Relaxed structures: amorphous SiO2/HfO2 with an oxide layer of 75% B and 25% Th

Each slab has the added oxide between SiO2 below and HfO2 above. Learned potentials melted, quenched and relaxed it. DFT then relaxed only its middle, for up to 12 steps.

A slab (B6Hf24O109Si24Th2), relaxed in r2SCAN:
165
Lattice="10.5 0 0 0 10.5 0 0 0 30" pbc="T T F"
O 4.485 0.013 5.303
O 4.401 7.62 5.366
O 4.502 2.638 5.849
O 2.312 8.982 5.943
Si 3.951 9.093 5.902
O 3.802 5.15 6.045
Si 5.057 1.201 6.3
O 6.688 1.162 6.465
Si 4.222 6.594 6.646
O 2.048 3.235 6.677
Si 3.596 3.694 6.693
O 0.42 6.954 7.08
Si 1.615 8.083 7.152
O 10.227 4.294 7.303
O 8.996 0.065 7.352
O 5.656 6.439 7.389
O 4.698 9.013 7.366
O 8.428 6.353 7.578
O 2.917 7.122 7.561
Si 7.608 0.792 7.781
O 4.47 0.941 7.817
Si 0.862 3.185 7.777
Si 9.959 5.845 7.819
O 0.477 1.61 7.96
O 0.916 9.347 7.953
Si 10.395 0.1 8.214
O 4.059 3.789 8.241
Si 6.963 6.134 8.281
Si 5.059 10.08 8.513
O 6.933 4.547 8.571
O 8.03 2.126 8.652
O 6.671 10.283 8.68
O 1.39 3.783 9.204
O 10.333 5.886 9.397
Si 7.128 3.215 9.453
Si 4.177 2.895 9.591
O 5.727 2.421 9.691
O 6.926 6.877 9.698
O 10.114 0.131 9.793
O 3.176 1.648 9.949
O 4.4 9.853 9.96
Si 0.923 5.019 10.246
O 8.384 8.813 10.418
O 2.309 5.902 10.502
O 4.014 3.902 10.819
Si 3.542 0.382 10.904
O 7.773 3.609 10.88
Si 7.491 7.623 10.995
Si 9.404 9.897 11.009
O 4.734 6.345 11.326
Si 3.528 5.289 11.377
O 2.381 9.981 11.535
O 0.407 4.901 11.762
O 6.171 8.157 11.826
O 8.578 0.485 11.865
O 0.004 9.138 11.924
O 8.386 6.863 12.104
B 4.969 7.457 12.071
O 4.353 1.004 12.161
B 5.599 1.446 12.485
O 5.957 2.732 12.538
Si 7.376 3.526 12.453
Si 1.253 9.85 12.703
B 7.814 0.087 12.929
O 6.448 0.453 12.88
O 2.983 4.968 12.891
O 7.057 4.953 13.12
O 4.237 7.886 13.094
O 0.949 0.864 13.165
O 8.591 2.836 13.242
Th 0.892 6.358 13.503
Si 8.006 6.188 13.572
O 1.483 8.789 13.908
O 8.077 9.728 13.893
O 9.434 5.747 14.186
Th 5.843 9.02 14.33
O 2.356 2.743 14.382
Si 3.075 4.197 14.381
B 8.938 2.57 14.543
O 7.231 7.21 14.546
Si 1.104 1.696 14.567
O 10.277 2.57 14.849
O 4.612 4.094 14.822
O 2.203 5.31 15.172
O 7.995 2.295 15.467
O 1.278 0.558 15.691
O 0.513 7.318 15.698
O 3.513 9.176 15.688
O 5.692 0.4 15.807
O 6.844 5.151 16.076
Hf 1.593 9.114 16.113
Si 5.383 4.509 16.215
O 5.929 8.371 16.51
B 10.44 6.489 16.61
O 4.487 5.739 16.826
Hf 6.75 1.709 16.869
Hf 7.128 6.884 17.017
O 5.477 3.166 17.098
O 0.584 5.4 17.162
O 9.231 6.834 17.189
Hf 4.618 9.801 17.242
Hf 2.759 5.663 17.675
O 0.066 9.492 17.703
O 2.761 3.69 17.815
O 2.117 7.738 17.831
O 0.532 2.377 17.911
O 2.812 0.129 18.026
O 8.213 0.946 18.053
O 5.763 0.499 18.439
O 8.228 3.881 18.366
O 7.848 8.62 18.456
Hf 10.09 0.737 18.554
Hf 10.229 4.156 18.58
O 6.443 6.331 18.747
O 4.486 8.499 18.8
Hf 2.5 2.089 18.915
Hf 9.692 7.987 18.965
B 7.966 3.075 19.458
Hf 2.642 9.051 19.553
Hf 7.126 10.128 19.616
O 3.557 5.644 19.668
O 10.15 5.942 19.654
O 6.795 2.675 19.977
O 9.228 2.66 19.977
O 1.255 3.764 20.044
Hf 5.185 7.019 20.047
O 9.132 10.205 20.087
O 1.008 1.116 20.153
O 0.776 8.602 20.191
O 3.834 2.737 20.394
O 3.378 0.131 20.587
O 6.413 8.628 20.751
O 9.013 7.758 20.93
O 3.424 7.929 21.12
Hf 2.902 4.428 21.27
Hf 0.145 2.593 21.493
Hf 5.519 2.489 21.658
Hf 10.248 6.159 21.728
O 6.063 6.327 21.754
Hf 10.125 9.511 21.791
O 6.303 0.514 21.875
O 1.758 5.884 22.019
Hf 2.662 0.793 22.254
O 9.852 4.218 22.301
Hf 7.524 7.836 22.336
O 9.81 1.05 22.397
O 1.909 2.721 22.427
O 4.543 4.345 22.529
O 7.332 2.925 22.592
O 1.376 9.848 22.558
O 0.29 7.759 22.806
Hf 2.381 7.917 22.81
O 8.588 6.258 23.042
O 8.466 9.516 22.953
O 4.378 1.536 23.078
Hf 8.1 1.174 23.512
O 3.498 9.65 23.51
Hf 5.418 10.101 23.492
Hf 5.185 6.058 23.552
Hf 8.224 4.301 23.727
O 5.983 8.129 23.662
O 3.431 6.79 24.054
O 6.57 5.06 24.526
O 8.822 2.645 24.631
O 6.658 0.482 24.682

A slab (B6Hf24O109Si24Th2), relaxed in r2SCAN:
165
Lattice="10.5 0 0 0 10.5 0 0 0 29" pbc="T T F"
O 0.985 2.749 5.327
O 1.237 5.369 5.453
O 4.037 5.784 5.524
O 2.121 0.061 5.7
O 10.129 0.573 5.701
O 2.299 7.861 5.678
O 9.185 4.072 5.909
Si 1.067 1.28 6.036
Si 0.334 4.105 6.024
O 6.572 4.59 6.012
Si 2.515 6.272 6.001
O 8.583 8.67 6.006
O 7.373 2.01 6.088
O 6.233 7.219 6.072
Si 5.492 5.781 6.338
Si 7.741 3.559 6.54
O 6.373 9.893 6.545
Si 1.964 9.177 6.575
Si 9.562 9.841 6.614
Si 7.108 8.425 6.705
Si 7.122 0.737 7.104
O 0.416 9.106 7.125
O 8.574 0.166 7.631
O 1.441 1.63 7.605
O 0.587 4.054 7.624
O 2.531 6.176 7.619
O 5.068 5.57 7.898
O 2.905 9.26 7.901
O 7.752 3.458 8.196
O 3.155 3.699 8.169
Si 1.657 3.068 8.341
O 7.347 8.009 8.264
O 6.284 1.317 8.36
Si 3.575 5.255 8.453
Si 6.993 2.495 9.248
Si 2.725 9.419 9.505
Si 7.982 8.049 9.764
O 3.852 0.002 9.912
O 1.316 2.946 9.912
O 1.207 9.882 9.877
O 3.364 5.503 10.013
O 9.074 9.244 10.045
O 8.692 6.616 10.121
O 3.064 8.069 10.316
O 3.876 2.658 10.621
O 7.064 2.595 10.749
O 6.765 8.223 10.813
Si 0.038 9.264 10.814
O 0.387 7.693 10.964
Si 3.917 1.084 11.104
Si 3.312 6.693 11.111
Si 2.31 2.739 11.177
Si 9.783 6.581 11.334
O 10.489 5.178 11.64
O 2.394 1.198 11.74
O 4.78 6.739 11.762
O 5.104 0.806 12.095
Si 6.003 7.69 12.117
O 2.251 6.333 12.254
O 0.015 9.944 12.277
O 1.992 3.723 12.381
Si 1.255 5.126 12.697
O 9.122 7.085 12.726
O 5.474 8.906 13.006
O 7.446 0.126 13.099
O 6.85 6.756 13.178
Si 5.831 10.479 13.245
B 8.034 1.294 13.525
B 8.19 6.555 13.555
O 9.378 1.327 13.699
Si 10.43 0.093 13.761
O 7.231 2.347 13.811
O 1.299 0.85 14.245
O 0.789 5.142 14.235
O 3.616 5.565 14.58
O 5.315 0.317 14.714
O 8.393 5.856 14.674
B 7.104 3.187 14.889
O 10.033 9.518 14.914
O 6.006 3.954 14.969
O 3 2.743 15.315
Th 5.559 6.063 15.282
Si 1.605 1.946 15.375
O 0.498 3.049 15.788
Hf 2.344 4.721 15.789
O 8.077 3.229 15.876
Hf 9.709 4.832 15.937
O 4.375 7.94 16.006
O 6.98 8.359 16.062
B 10.4 9.239 16.229
Hf 5.475 9.623 16.277
O 1.287 9.292 16.51
O 1.669 1.097 16.842
O 0.826 5.552 16.792
B 2.177 10.253 16.804
O 3.505 10.215 17.039
O 3.586 5.535 17.25
O 9.519 8.904 17.196
O 8.889 6.105 17.418
O 6.25 0.807 17.457
O 9.438 1.18 17.718
O 6.062 6.328 17.66
Th 4.201 2.221 17.753
O 2.307 3.473 17.773
O 6.007 3.5 17.758
O 9.488 3.733 17.777
Hf 7.761 7.717 17.828
Hf 7.794 2.501 17.931
Hf 4.101 7.411 17.957
Hf 0.537 2.504 18.201
O 5.497 8.853 18.325
O 2.238 7.508 18.511
Hf 2.506 5.026 19.212
B 1.085 7.767 19.172
O 7.903 9.196 19.234
Hf 9.626 10.301 19.233
Hf 5.963 4.98 19.276
Hf 9.389 5.186 19.283
O 0.565 8.966 19.386
Hf 6.192 10.422 19.385
O 4.16 3.898 19.475
O 7.753 3.924 19.472
O 4.524 1.103 19.609
O 0.697 4.06 19.561
O 7.734 1.249 19.689
O 0.583 1.264 19.715
O 4.319 6.416 19.738
O 7.737 6.496 19.705
O 0.551 6.59 19.715
O 2.481 0.024 21.399
O 5.99 0.028 21.396
O 9.491 0.027 21.392
O 2.479 5.276 21.401
O 5.988 5.281 21.396
O 9.486 5.28 21.403
O 2.484 2.549 21.599
O 5.987 2.552 21.589
O 9.485 2.555 21.59
O 2.494 7.801 21.596
O 5.993 7.804 21.587
O 9.496 7.802 21.595
Hf 0.733 1.434 21.882
Hf 4.236 1.437 21.884
Hf 7.738 1.437 21.878
Hf 0.743 6.685 21.889
Hf 4.243 6.688 21.882
Hf 7.742 6.688 21.883
Hf 2.485 4.02 22.984
Hf 5.988 4.022 22.978
Hf 9.485 4.021 22.984
Hf 2.494 9.27 22.984
Hf 5.995 9.27 22.979
Hf 9.496 9.273 22.98
O 7.747 0.061 23.347
O 0.737 0.059 23.353
O 4.239 0.061 23.352
O 0.731 2.868 23.411
O 4.239 2.872 23.409
O 7.734 2.871 23.407
O 0.737 5.309 23.361
O 4.235 5.312 23.35
O 7.734 5.313 23.356
O 0.747 8.117 23.416
O 4.249 8.12 23.41
O 7.742 8.12 23.408

A slab (B6Hf24O109Si24Th2), relaxed in r2SCAN:
165
Lattice="10.5 0 0 0 10.5 0 0 0 29" pbc="T T F"
O 5.09 1.649 5.34
O 3.092 10.142 5.322
O 2.459 2.173 5.355
O 7.808 2.2 5.605
O 2.63 7.328 5.629
Si 3.602 1.123 5.825
O 10.441 2.784 5.92
O 6.095 4.151 5.866
O 2.141 4.635 6.013
O 9.418 0.23 6.083
Si 6.279 2.517 6.057
O 0.182 6.115 6.075
Si 3.26 8.761 6.173
Si 1.507 3.139 6.252
Si 9.194 1.832 6.381
Si 1.749 6.162 6.405
O 4.846 8.746 6.396
O 8.343 5.433 6.512
O 9.32 8.074 6.64
O 6.265 6.781 6.812
Si 6.777 5.261 6.857
O 7.219 9.412 6.935
Si 9.443 6.507 7.011
Si 8.832 9.543 7.036
Si 6.088 8.315 7.302
O 3.617 1.126 7.456
O 6.202 2.205 7.655
O 2.619 8.9 7.65
O 1.699 2.822 7.847
O 8.988 1.961 8.006
O 1.749 6.509 8.013
O 6.53 4.688 8.357
Si 3.077 2.262 8.483
O 9.324 9.931 8.534
O 4.138 3.494 8.583
O 9.465 6.393 8.643
Si 5.746 3.326 8.734
Si 2.61 7.685 8.725
O 5.972 8.357 8.935
O 3.969 6.852 9.039
Si 9.245 0.894 9.226
O 1.261 8.005 9.738
O 2.972 1.594 9.935
Si 10.4 7.018 9.92
O 0.118 1.187 10.034
Si 5.227 7.403 9.971
O 6.053 3 10.262
O 8.081 0.901 10.371
O 6.409 6.402 10.439
O 9.064 7.558 10.743
O 0.403 3.627 10.825
O 0.512 5.957 10.967
O 4.553 8.188 11.197
Si 7.692 6.916 11.348
Si 0.325 2.101 11.365
Si 3.112 1.369 11.537
B 0.485 4.745 11.603
Si 5.765 2.942 11.843
O 3.337 10.31 11.818
Si 8.15 1.159 11.984
O 4.308 2.317 12.086
O 6.979 8.147 12.119
O 1.676 1.757 12.164
O 9.531 1.889 12.314
O 7.989 5.637 12.337
O 6.922 2.038 12.444
Si 4.129 9.082 12.468
O 5.939 4.353 12.592
O 8.058 10.35 12.868
O 0.53 4.58 12.97
B 7.022 5.04 13.176
Si 7.01 9.236 13.302
O 5.401 9.756 13.364
O 3.416 8.131 13.546
B 0.748 5.137 14.175
O 3.148 0.839 14.479
O 1.409 6.248 14.485
O 7.076 5.231 14.564
O 7.242 8.416 14.646
B 2.949 1.909 15.276
O 0.213 4.432 15.309
Hf 2.638 7.576 15.292
Hf 4.882 0.233 15.45
O 1.812 2.665 15.409
O 6.843 0.488 15.468
O 1.321 9.005 15.536
Th 6.096 6.872 15.724
O 4.025 6.056 16.017
O 4.35 8.874 15.995
O 4.099 2.152 16.051
B 0.955 3.495 16.05
O 8.944 9.922 16.07
B 7.853 0.186 16.364
Hf 0.104 9.424 16.995
O 0.641 3.534 17.375
Th 9.492 5.476 17.437
O 7.623 6.717 17.429
O 10.494 7.425 17.476
O 5.015 0.358 17.644
O 7.709 0.671 17.65
O 5.546 3.986 17.739
O 2.656 7.417 17.744
O 2.305 10.452 17.71
O 10.246 0.857 17.94
O 3.037 3.924 17.92
O 5.263 7.391 17.935
Hf 4.314 2.327 18.096
O 8.587 3.375 18.069
Hf 4.131 5.63 18.15
Hf 3.965 9.095 18.165
Si 9.382 2.039 18.682
O 0.368 5.529 19.218
O 0.351 9.183 19.178
Hf 6.723 0.218 19.331
Hf 1.573 3.882 19.301
Hf 6.827 3.931 19.337
Hf 6.812 7.342 19.336
Hf 1.333 7.412 19.285
Hf 1.346 0.443 19.358
O 5.746 2.121 19.514
O 5.483 9.142 19.55
O 5.601 5.577 19.633
O 2.867 2.025 19.657
O 0.207 2.365 19.673
O 8.144 5.576 19.721
O 2.833 5.646 19.778
O 2.793 9.024 19.839
O 7.983 9.024 19.754
O 8.257 1.771 19.851
O 1.709 0.314 21.437
O 6.958 0.308 21.449
O 1.704 3.809 21.438
O 1.706 7.311 21.439
O 6.954 3.803 21.451
O 6.955 7.299 21.451
O 4.238 0.308 21.633
O 9.487 0.306 21.643
O 4.234 3.812 21.635
O 4.236 7.311 21.635
O 9.484 7.306 21.646
O 9.481 3.803 21.651
Hf 3.12 2.059 21.917
Hf 8.37 2.054 21.938
Hf 3.119 5.56 21.919
Hf 8.37 5.554 21.937
Hf 3.121 9.06 21.919
Hf 8.373 9.056 21.933
Hf 0.462 0.307 23.028
Hf 5.704 0.306 23.03
Hf 0.461 3.804 23.03
Hf 5.703 3.808 23.032
Hf 0.46 7.306 23.029
Hf 5.703 7.307 23.032
O 1.757 2.06 23.395
O 4.557 2.059 23.446
O 7 2.054 23.41
O 1.756 5.558 23.396
O 7 5.552 23.41
O 1.755 9.062 23.394
O 6.999 9.056 23.4
O 9.814 2.053 23.463
O 4.557 5.561 23.451
O 9.815 5.558 23.459
O 4.556 9.058 23.454
O 9.813 9.058 23.459

A slab (B6Hf24O109Si24Th2), relaxed in r2SCAN:
165
Lattice="10.5 0 0 0 10.5 0 0 0 29" pbc="T T F"
O 4.387 8.602 5.235
O 2.157 7.042 5.375
O 7.006 9.18 5.4
O 1.742 9.541 5.453
O 4.971 0.527 5.645
O 9.665 8.575 5.663
Si 2.89 8.423 5.811
Si 5.517 9.542 5.952
O 5.868 2.868 6.09
O 2.182 4.626 6.115
O 10.315 5.756 6.055
O 10.125 0.453 6.183
O 7.888 6.806 6.159
Si 8.16 8.385 6.234
O 8.047 4.34 6.259
Si 0.329 9.527 6.273
O 3.144 2.26 6.398
Si 1.388 6 6.352
Si 4.702 1.822 6.556
O 0.4 2.81 6.573
Si 8.85 5.644 6.723
Si 1.938 3.24 6.878
Si 7.188 3.207 6.981
O 8.286 2.009 7.137
Si 9.874 1.693 7.155
O 3.113 8.473 7.428
O 5.635 9.435 7.565
O 8.072 8.752 7.828
O 0.643 9.047 7.811
O 1.496 6.551 7.884
O 4.987 1.571 8.149
O 8.966 5.626 8.347
Si 1.843 8.073 8.352
O 1.97 3.516 8.463
O 6.578 3.609 8.451
O 10.328 1.296 8.639
Si 6.776 9.222 8.692
Si 5.5 2.672 9.237
O 7.282 0.098 9.434
Si 2.582 2.928 9.822
O 4.139 3.324 9.789
Si 9.249 6.071 9.871
O 9.811 7.595 9.918
O 2.125 8.134 9.917
O 6.43 8.21 9.911
O 2.035 1.394 10.03
Si 0.415 1.079 10.1
O 10.418 5.105 10.481
O 6.102 2.058 10.588
O 10.416 10.135 10.572
O 7.955 5.977 10.831
Si 6.924 0.727 10.899
O 10.316 2.21 11.092
O 2.129 3.741 11.142
Si 9.875 8.708 11.108
Si 2.04 7.748 11.494
Si 6.757 8.609 11.477
Si 1.043 4.859 11.586
O 8.376 8.754 11.723
O 6.095 10.093 11.672
O 8.225 3.646 11.791
O 2.001 6.143 11.774
O 8.153 1.061 11.886
O 5.818 4.819 11.946
Si 9.066 2.354 12.121
Si 7.396 5.02 12.051
O 0.606 8.269 12.095
O 3.356 8.333 12.173
O 5.996 7.733 12.573
O 0.543 4.31 13.022
Th 4.129 4.284 13.34
Si 4.512 7.895 13.292
O 7.908 5.53 13.492
O 9.761 2.384 13.609
B 0.482 3.062 13.6
O 4.182 6.404 13.791
O 1.595 2.429 14.064
O 5.673 3.147 14.324
O 8.812 7.464 14.442
O 4.385 8.968 14.481
B 8.036 6.316 14.599
B 1.483 1.533 15.148
O 2.793 4.565 15.118
B 8.623 8.618 15.104
O 9.419 9.693 15.061
O 1.971 0.318 15.155
O 7.483 5.96 15.772
O 7.467 8.677 15.918
Th 2.734 8.85 16.026
O 0.697 1.946 16.221
Hf 6.251 3.119 16.197
Hf 9.598 0.666 16.389
O 4.244 7.168 16.534
O 8.101 1.931 16.578
O 5.207 4.811 16.584
Hf 3.204 5.321 16.781
O 4.957 1.969 16.944
O 1.668 6.828 16.991
Hf 6.065 6.719 17.075
B 7.558 9.107 17.214
O 8.592 9.838 17.638
O 3.28 9.525 17.893
O 2.833 3.722 17.97
B 0.826 7.245 18.033
O 0.253 8.491 17.989
O 6.568 8.662 18.017
O 6.733 3.443 18.297
O 9.915 3.696 18.265
O 10.233 1.009 18.414
Hf 1.19 2.659 18.52
Hf 8.388 2.376 18.741
Hf 4.387 2.391 18.824
O 5.561 6.144 18.844
O 0.646 6.379 19.07
O 2.608 1.378 19.216
O 8.252 5.906 19.464
O 5.071 0.679 19.56
Hf 9.95 9.682 19.568
O 7.948 0.757 19.723
Hf 3.201 9.98 19.819
Hf 6.597 4.858 19.88
Hf 9.966 5.031 19.879
Hf 6.539 9.789 19.909
O 1.002 3.491 20.259
O 4.965 3.563 20.289
O 8.346 8.753 20.31
O 1.311 9.26 20.261
O 8.323 3.521 20.372
O 4.797 8.794 20.358
O 3.051 4.803 21.981
O 6.553 4.8 21.98
O 10.051 4.803 21.98
O 3.058 10.049 21.976
O 6.553 10.052 21.979
O 10.059 10.054 21.976
O 3.054 2.275 22.167
O 6.55 2.275 22.171
O 10.052 2.277 22.174
O 3.052 7.524 22.177
O 6.556 7.522 22.168
O 10.048 7.526 22.174
Hf 1.303 3.393 22.46
Hf 4.801 3.394 22.462
Hf 8.3 3.392 22.462
Hf 1.302 8.64 22.459
Hf 4.805 8.64 22.461
Hf 8.302 8.642 22.459
Hf 3.055 0.805 23.558
Hf 6.551 0.807 23.562
Hf 10.054 0.805 23.56
Hf 3.049 6.054 23.567
Hf 6.553 6.056 23.564
Hf 10.047 6.055 23.565
O 1.3 4.759 23.936
O 4.799 4.762 23.937
O 8.3 4.762 23.935
O 1.307 10.009 23.931
O 4.806 10.012 23.933
O 8.306 10.015 23.927
O 1.306 1.951 23.983
O 4.8 1.956 23.99
O 8.3 1.955 23.989
O 1.296 7.201 23.989
O 4.805 7.204 23.988
O 8.298 7.207 23.995

A slab (B6Hf24O109Si24Th2), relaxed in r2SCAN:
165
Lattice="10.5 0 0 0 10.5 0 0 0 29" pbc="T T F"
O 1.002 2.716 5.418
O 2.278 7.878 5.44
O 2.104 0.169 5.481
O 9.487 4.816 5.536
O 1.642 5.239 5.547
O 3.65 2.209 5.684
O 10.461 9.365 5.743
Si 2.14 1.703 6.033
Si 0.465 4.179 5.96
Si 1.547 9.244 6.022
O 4.192 6.049 6.125
Si 2.596 6.413 6.145
O 9.032 7.354 6.126
O 7.857 9.764 6.089
O 6.905 5.936 6.184
O 5.622 3.816 6.282
Si 8.516 5.862 6.397
O 6.033 1.217 6.455
Si 4.952 2.414 6.631
Si 9.152 8.893 6.554
Si 5.515 5.344 6.798
Si 6.982 0.121 7.157
O 0.287 3.91 7.551
O 1.738 9.137 7.625
O 2.01 1.713 7.669
O 2.138 6.531 7.7
O 8.753 5.523 7.961
O 6.092 9.52 7.987
O 8.085 0.843 8.141
O 4.447 2.524 8.182
O 9.304 9.105 8.19
O 5.449 5.414 8.434
O 3.814 0.083 8.549
Si 2.284 7.912 8.522
Si 3.244 1.565 8.711
Si 9.769 4.477 8.651
O 3.886 8.082 8.771
Si 4.805 9.402 8.958
Si 8.901 10.34 9.155
O 9.042 3.314 9.499
O 0.098 5.333 9.767
O 1.375 7.987 9.824
O 10.255 0.337 9.92
Si 5.643 5.293 10.05
O 2.837 1.835 10.207
O 7.136 4.789 10.412
O 7.837 10.02 10.356
O 5.133 9.277 10.543
O 4.715 4.174 10.75
O 7.24 2.051 10.845
Si 8.009 3.469 10.753
O 5.3 6.69 10.843
O 2.45 5.188 10.982
Si 0.859 5.357 11.177
Si 1.454 8.058 11.424
Si 0.028 0.286 11.537
Si 4.643 8.029 11.471
Si 7.634 0.633 11.55
Si 2.708 1.596 11.798
O 3.038 8.016 11.758
Si 3.57 4.413 11.867
O 1.135 1.328 12.037
O 0.651 6.772 11.97
O 0.623 9.326 11.995
O 9.121 0.66 12.233
O 8.681 3.659 12.217
O 0.464 4.19 12.173
O 3.648 0.433 12.38
O 3.103 2.995 12.469
O 6.538 0.356 12.662
B 9.925 3.59 12.806
O 5.175 8.418 12.977
O 4.028 5.214 13.178
Hf 4.982 0.073 13.793
O 10.2 2.981 13.964
O 8.382 7.544 14.182
B 5.412 7.822 14.296
O 6.15 6.602 14.399
B 7.562 6.561 14.591
O 9.926 0.118 14.86
O 4.021 1.673 14.902
O 4.085 7.398 14.909
O 1.73 7.945 14.943
B 3.006 8.302 14.948
O 6.035 8.957 14.966
O 3.429 9.614 15.027
Hf 4.33 5.286 15.12
B 5.25 2.232 15.213
O 5.546 3.565 15.266
O 7.976 5.519 15.335
Th 10.069 8.544 15.255
O 6.207 1.19 15.355
Hf 10.394 1.942 15.583
O 2.552 5.006 15.873
O 8.496 2.871 16.075
B 6.444 9.242 16.263
O 1.637 1.104 16.448
O 7.781 9.582 16.454
Hf 7.185 4.378 16.733
Hf 3.327 0.287 16.786
Hf 7.653 1.242 16.847
O 0.702 3.299 16.941
Si 1.587 4.652 17.125
O 5.207 5.388 17.13
O 5.485 9.34 17.233
O 9.617 1.027 17.472
O 0.446 5.731 17.511
O 0.006 8.719 17.53
O 6.518 2.661 17.691
O 3.911 1.7 18.026
O 8.068 5.147 18.278
O 2.451 9.951 18.344
O 2.521 4.245 18.41
Hf 9.073 9.737 18.553
O 7.314 0.441 18.75
Th 1.2 1.887 18.82
O 2.702 6.973 18.805
Hf 4.162 5.478 18.887
O 7.837 8.25 18.893
Hf 9.781 5.405 19.091
Hf 1.455 8.386 19.146
Hf 5.542 1.859 19.22
Hf 6.039 8.835 19.231
O 10.376 3.57 19.656
O 4.935 3.726 19.718
O 5.165 7.101 19.661
O 0.02 10.488 19.719
O 4.998 0.006 19.796
O 10.34 7.217 19.758
O 6.433 1.863 21.343
O 6.436 5.37 21.345
O 6.435 8.862 21.349
O 1.186 1.867 21.355
O 1.189 5.365 21.361
O 1.186 8.86 21.355
O 3.906 1.855 21.543
O 9.162 1.865 21.544
O 9.163 5.362 21.549
O 3.91 8.856 21.549
O 9.161 8.863 21.543
O 3.912 5.358 21.552
Hf 5.024 0.108 21.832
Hf 10.278 0.113 21.834
Hf 5.023 3.607 21.827
Hf 10.28 3.614 21.843
Hf 5.029 7.108 21.837
Hf 10.28 7.113 21.84
Hf 2.442 1.855 22.94
Hf 7.689 1.862 22.928
Hf 2.445 5.356 22.945
Hf 7.69 5.362 22.932
Hf 2.442 8.854 22.94
Hf 7.693 8.863 22.931
O 1.151 0.112 23.306
O 6.398 0.118 23.301
O 1.15 3.607 23.318
O 6.398 3.615 23.294
O 1.15 7.114 23.317
O 6.4 7.114 23.311
O 3.593 0.105 23.365
O 8.839 0.112 23.357
O 3.594 3.602 23.362
O 8.838 3.611 23.364
O 3.594 7.104 23.367
O 8.839 7.114 23.358

A slab (B6Hf24O109Si24Th2), relaxed in r2SCAN:
165
Lattice="10.5 0 0 0 10.5 0 0 0 29" pbc="T T F"
O 3.56 4.599 5.196
O 1.228 3.155 5.399
O 5.62 2.829 5.522
O 6.222 5.467 5.45
O 1.014 5.761 5.549
O 0.452 0.403 5.793
Si 5.069 4.354 5.843
Si 2.032 4.522 5.848
O 6.392 0.08 5.907
O 8.871 6.285 5.864
O 6.923 8.059 5.971
O 0.21 8.219 6.054
Si 7.275 6.494 6.205
Si 0.953 1.858 6.36
Si 10.4 6.647 6.35
Si 6.131 1.59 6.474
Si 10.399 9.663 6.726
Si 7.186 9.444 6.786
O 8.786 9.761 6.897
O 2.431 1.623 6.969
O 7.603 1.926 7.034
O 10.278 2.245 7.414
O 4.848 4.446 7.449
O 2.263 4.556 7.46
O 5.017 1.381 7.628
O 8.531 4.134 7.789
O 7.056 6.276 7.797
Si 8.781 2.547 7.921
O 0.083 6.417 7.96
Si 3.51 1.493 8.162
O 0.661 9.747 8.172
O 6.623 9.384 8.321
Si 3.548 4.322 8.419
Si 7.683 5.137 8.728
O 3.064 0.186 8.971
O 3.448 2.837 9.066
O 8.761 1.982 9.437
Si 10.3 6.03 9.455
Si 1.596 10.166 9.455
O 3.529 5.446 9.557
O 6.61 4.451 9.735
O 8.731 5.843 9.72
O 8.753 9.845 9.784
O 0.563 4.684 9.932
Si 7.126 9.547 9.904
O 0.571 0.752 10.108
Si 9.451 0.73 10.208
O 0.199 7.251 10.421
O 6.903 8.081 10.603
O 2.078 9.194 10.651
O 6.58 0.147 10.963
Si 3.503 5.525 11.173
Si 6.384 4.544 11.36
Si 0.792 4.436 11.527
O 3.255 7.061 11.574
O 4.849 4.878 11.723
O 9.186 0.941 11.813
O 2.354 4.61 11.841
O 0.363 2.959 11.895
O 6.763 3.146 12.04
O 7.164 5.821 11.957
Si 10.315 7.119 12.002
Si 7.35 7.402 11.995
Si 2.37 8.35 11.989
O 10.443 5.541 12.363
O 8.89 7.738 12.355
O 0.938 8.014 12.69
Si 10.178 1.845 12.802
Th 6.97 1.257 13.001
O 6.556 8.103 13.257
O 3.091 9.001 13.288
O 0.704 0.957 13.606
O 4.648 1.457 13.613
O 8.992 2.434 13.716
B 3.804 2.064 14.308
O 8.305 4.903 14.36
B 6.754 7.981 14.597
Si 2.614 8.515 14.789
O 2.023 7.005 14.894
O 2.963 2.657 15.042
O 8.794 0.044 15.223
O 6.999 2.094 15.28
B 7.832 5.688 15.324
O 7.349 6.979 15.266
O 6.303 9.062 15.384
O 1.584 9.549 15.434
Hf 0.155 0.436 15.491
Hf 8.579 3.254 15.583
O 4.034 8.35 15.574
B 1.948 6.006 15.791
O 0.14 2.598 15.895
B 5.024 9.18 15.921
O 0.724 5.449 16.184
O 3.035 5.271 16.282
Hf 1.792 3.533 16.531
O 7.856 5.055 16.57
O 4.894 10.195 16.79
Th 7.353 0.462 17.106
O 10.195 0.202 17.508
O 8.476 2.427 17.578
O 2.466 2.154 17.819
O 5.55 6.355 17.893
O 2.055 7.228 18.004
O 9.075 7.296 17.974
O 5.505 1.672 18.141
O 1.914 10.102 18.179
Hf 0.235 6.157 18.259
Hf 3.789 0.489 18.351
O 1.584 4.517 18.442
Hf 3.723 5.929 18.37
Hf 7.407 5.938 18.438
B 0.559 10.215 18.406
O 7.751 9.718 18.823
O 9.409 4.812 18.89
O 3.998 4.186 19.323
O 7.014 4.235 19.368
Hf 8.889 2.985 19.512
O 3.892 9.529 19.587
O 0.218 9.584 19.592
Hf 5.598 2.898 19.686
Hf 2.147 3.039 19.674
Hf 2.22 8.467 19.665
Hf 8.919 8.453 19.678
O 0.285 2.235 19.961
O 3.721 1.738 20.102
O 3.523 6.894 20.082
O 0.336 7.045 20.068
O 7.521 7.028 20.107
O 7.334 1.823 20.153
O 2.038 3.011 21.77
O 5.54 3.014 21.767
O 9.032 3.017 21.771
O 2.054 8.26 21.763
O 5.547 8.264 21.763
O 9.039 8.265 21.77
O 2.042 0.485 21.959
O 5.546 0.488 21.958
O 9.044 0.487 21.961
O 2.046 5.733 21.962
O 5.546 5.735 21.965
O 9.046 5.739 21.973
Hf 3.794 1.602 22.247
Hf 3.798 6.851 22.249
Hf 0.293 1.601 22.252
Hf 7.294 1.607 22.25
Hf 0.298 6.848 22.253
Hf 7.294 6.854 22.255
Hf 2.048 9.513 23.348
Hf 5.547 9.516 23.347
Hf 2.044 4.265 23.355
Hf 5.543 4.265 23.355
Hf 9.041 4.266 23.36
Hf 9.045 9.518 23.353
O 0.288 2.969 23.726
O 3.793 2.971 23.722
O 7.287 2.973 23.728
O 0.303 8.219 23.719
O 3.801 8.222 23.721
O 7.291 8.224 23.727
O 0.296 0.16 23.778
O 3.795 0.164 23.773
O 7.297 0.167 23.775
O 0.298 5.411 23.785
O 3.792 5.414 23.781
O 7.293 5.416 23.785
